Relaxed surfaces of CdHgS2 (I-42d)

Miller indices refer to the conventional cell with roughly a = 5.9 Å, c = 11.7 Å. A slab's termination, or an adsorbate's site, needn't be the most stable one. Unless it was free, the lattice is the bulk crystal's, which may come from another functional.

A (110) slab (6 Cd, 6 Hg and 12 S atoms), relaxed in r2SCAN+rVV10:
24
Lattice="7.1989 0 0 -2.4186 6.7804 0 0 0 24.779" pbc="T T F"
S 3.602 2.574 7.049
S -1.168 5.878 6.99
Hg 3.336 0.226 7.74
Cd 5.755 3.543 7.77
Hg -2.382 6.729 8.995
Cd 2.43 3.349 9.134
S 0.072 2.472 9.398
S 2.44 5.873 9.384
S 3.665 2.479 11.236
S -1.164 5.917 11.249
Cd 1.229 6.726 11.486
Hg -1.154 3.402 11.557
Hg 2.446 3.402 13.222
Cd -2.37 6.726 13.293
S 0.065 2.479 13.543
S 2.436 5.917 13.53
S 3.671 2.472 15.381
S -1.16 5.873 15.395
Cd -1.169 3.349 15.645
Hg 1.217 6.729 15.784
Hg 6.935 0.226 17.039
Cd 2.155 3.543 17.009
S 0.003 2.574 17.73
S 2.431 5.878 17.789

A (102) slab (10 Cd, 10 Hg and 20 S atoms), relaxed in r2SCAN+rVV10:
40
Lattice="5.8662 0 0 0 16.6168 0 0 0 22.7173" pbc="T T F"
S 1.484 4.174 6.994
S 1.497 8.298 7.034
S 1.426 16.613 7.026
S 1.436 12.399 7.08
Hg 2.596 2.061 7.665
Cd 2.672 6.225 7.678
Cd 2.663 10.365 7.721
Hg 2.54 14.514 7.668
Hg 0.18 4.176 9.145
Cd 0.074 0.006 9.168
Hg 0.213 8.289 9.191
Cd 0.089 12.448 9.216
S 4.514 2.099 9.275
S 4.508 6.237 9.334
S 4.525 10.356 9.346
S 4.508 14.533 9.251
S 1.523 0.044 11.294
Cd 3.033 2.101 11.324
Hg 2.992 14.561 11.313
S 1.54 4.16 11.359
Cd 3.033 6.22 11.393
S 1.523 8.277 11.423
Hg 2.992 10.376 11.404
S 1.505 12.469 11.359
S 4.508 2.084 13.383
S 4.514 6.221 13.443
S 4.525 14.581 13.371
Hg 0.213 0.032 13.526
Cd 0.074 8.314 13.55
S 4.508 10.405 13.467
Cd 0.089 12.489 13.501
Hg 0.18 4.144 13.572
Cd 2.672 2.096 15.039
Hg 2.54 10.423 15.049
Cd 2.663 14.573 14.997
Hg 2.596 6.259 15.052
S 1.436 12.539 15.637
S 1.497 0.023 15.683
S 1.484 4.147 15.724
S 1.426 8.325 15.691

A (001) slab (6 Cd, 6 Hg and 12 S atoms), relaxed in r2SCAN+rVV10 with the first 14 atoms held:
24
Lattice="5.8662 0 0 0 5.8662 0 0 0 32.031" pbc="T T F"
S 4.4 1.487 11.603
S 1.467 4.379 11.603
Hg 0 0 13.074
Cd 2.933 2.933 13.074
S 1.487 1.467 14.545
S 4.379 4.4 14.545
Cd 2.933 0 16.015
Hg 0 2.933 16.015
S 4.4 1.446 17.486
S 1.467 4.42 17.486
Cd 0 0 18.957
Hg 2.933 2.933 18.957
S 1.446 1.467 20.428
S 4.42 4.4 20.428
Cd 0 0 8.403
S 1.629 1.663 8.593
S 4.237 4.203 8.593
Hg 2.933 0 10.096
Cd 0 2.933 10.121
Hg 2.933 0 21.927
Cd 0 2.933 21.921
S 4.238 1.654 23.457
S 1.628 4.213 23.457
Hg 0 0 23.648

A (100) slab (8 Cd, 8 Hg and 16 S atoms), relaxed in r2SCAN+rVV10:
32
Lattice="5.8662 0 0 0 11.7673 0 0 0 26.1124" pbc="T T F"
Cd 0.014 0.016 8.415
Hg 5.85 5.886 8.4
S 1.657 1.679 8.565
S 4.203 4.247 8.569
S 1.634 7.517 8.597
S 4.25 10.11 8.595
Hg 2.942 0.013 10.076
Hg 0.001 2.953 10.1
Cd 2.921 5.875 10.109
Cd 0.001 8.81 10.114
S 4.428 1.447 11.607
S 1.448 4.447 11.607
S 4.44 7.298 11.576
S 1.407 10.344 11.576
Hg 2.939 8.831 12.922
Cd 2.925 2.937 12.983
Cd 5.858 0.005 13.129
Hg 0.006 5.878 13.191
S 1.495 1.495 14.506
S 4.34 4.365 14.537
S 1.506 7.411 14.537
S 4.381 10.262 14.506
Hg 0.009 2.929 16.036
Cd 2.934 5.899 15.998
Cd 5.854 8.834 16.003
Hg 2.934 11.756 16.013
S 4.59 1.262 17.548
S 1.317 4.599 17.517
S 4.568 7.192 17.515
S 1.27 10.462 17.543
Cd 2.947 2.926 17.697
Hg 2.917 8.824 17.713

A (101) slab (12 Cd, 12 Hg and 24 S atoms), relaxed in r2SCAN+rVV10 with the first 22 atoms held:
48
Lattice="7.1989 0 0 -2.4186 10.7144 0 0 0 30.13" pbc="T T F"
Hg 4.809 4.278 11.784
Hg 0 9.635 11.784
S 1.225 1.082 12.44
S 3.615 6.439 12.44
Hg 6.018 0.527 13.096
Hg 1.209 5.884 13.096
S 4.808 2.673 13.771
S -0.001 8.03 13.771
Cd 2.419 2.133 14.409
Cd 4.809 7.49 14.409
S 1.208 4.256 15.065
S 3.598 9.613 15.065
Cd 6.018 3.739 15.721
Cd 1.209 9.096 15.721
S 2.434 0.52 16.359
S 4.824 5.877 16.359
Hg 2.419 5.344 17.034
Hg -2.39 10.702 17.034
S 6.034 2.148 17.69
S 1.225 7.505 17.69
Hg 3.628 1.593 18.346
Hg -1.181 6.95 18.346
S 1.338 10.18 7.164
Hg 1.796 0.512 7.797
S -0.011 1.958 8.323
S 2.453 7.091 8.377
Cd 5.079 0.695 8.805
Hg 3.122 4.938 8.948
Cd 0.273 6.952 9.558
S -1.282 8.798 9.734
S 3.667 2.872 9.903
Cd 1.087 2.611 10.47
Cd 3.643 8.098 10.484
S 0.016 4.891 11.034
S 2.407 10.216 11.108
S 2.414 3.719 19.042
S 4.871 9.175 19.064
Cd 2.513 8.455 19.64
Cd -0.011 3.253 19.699
S 1.011 10.54 20.237
S -1.065 5.414 20.383
Cd 3.692 5.245 20.536
Hg 5.274 0.834 21.257
Cd -1.372 10.116 21.346
S 0.121 1.764 21.805
S 2.679 7.107 21.765
Hg 0.387 7.419 22.265
S -1.512 8.439 23.095
